Relaxed crystal structures

NaNb(BO3)2 (R-3), relaxed in r2SCAN:
{"group": "R-3", "cell": {"a": 4.907, "c": 15.733}, "sites": [["Na", "3a", 0, 0, 0], ["Nb", "3b", 0, 0, 0.5], ["B", "6c", 0, 0, 0.2399], ["O", "18f", 0.2469, 0.9434, 0.2399]]}

NaNb(BO3)2 (C2/c), relaxed in r2SCAN:
{"group": "C2/c", "cell": {"a": 9.23, "b": 8.656, "c": 4.878, "beta": 105.27}, "sites": [["Na", "4e", 0, 0.3462, 0.25], ["Nb", "4e", 0, 0.8704, 0.25], ["B", "8f", 0.288, 0.069, 0.2241], ["O", "8f", 0.1196, 0.0746, 0.1408], ["O", "8f", 0.3573, 0.2317, 0.2967], ["O", "8f", 0.3409, 0.0202, -0.0179]]}

NaNb(BO3)2 (Pna21), relaxed in r2SCAN:
{"group": "Pna2_1", "cell": {"a": 7.909, "b": 7.357, "c": 8.745}, "sites": [["Na", "4a", 0.6274, 0.2893, 0.645], ["Nb", "4a", 0.3766, 0.2199, -0.009], ["B", "4a", 0.2561, 0.3824, 0.2868], ["B", "4a", 0.2089, 0.0546, 0.2776], ["O", "4a", 0.6004, 0.1904, 0.9877], ["O", "4a", 0.3685, 0.384, 0.1689], ["O", "4a", 0.298, 0.0313, 0.1463], ["O", "4a", 0.2031, 0.2211, 0.3553], ["O", "4a", 0.1931, 0.5427, 0.3355], ["O", "4a", 0.1182, 0.9146, 0.3379]]}

NaNb(BO3)2 (R-3c), relaxed in r2SCAN:
{"group": "R-3c", "cell": {"a": 4.907, "c": 32.116}, "sites": [["Na", "6a", 0, 0, 0.25], ["Nb", "6b", 0, 0, 0], ["B", "12c", 0, 0, 0.1309], ["O", "36f", 0.2463, 0.9426, 0.1308]]}

NaNb(BO3)2 (P-31c), relaxed in r2SCAN:
{"group": "P-31c", "cell": {"a": 4.909, "c": 10.649}, "sites": [["Na", "2c", "1/3", "2/3", 0.25], ["Nb", "2b", 0, 0, 0], ["B", "4f", "2/3", "1/3", 0.1061], ["O", "12i", 0.9142, 0.278, 0.1077]]}
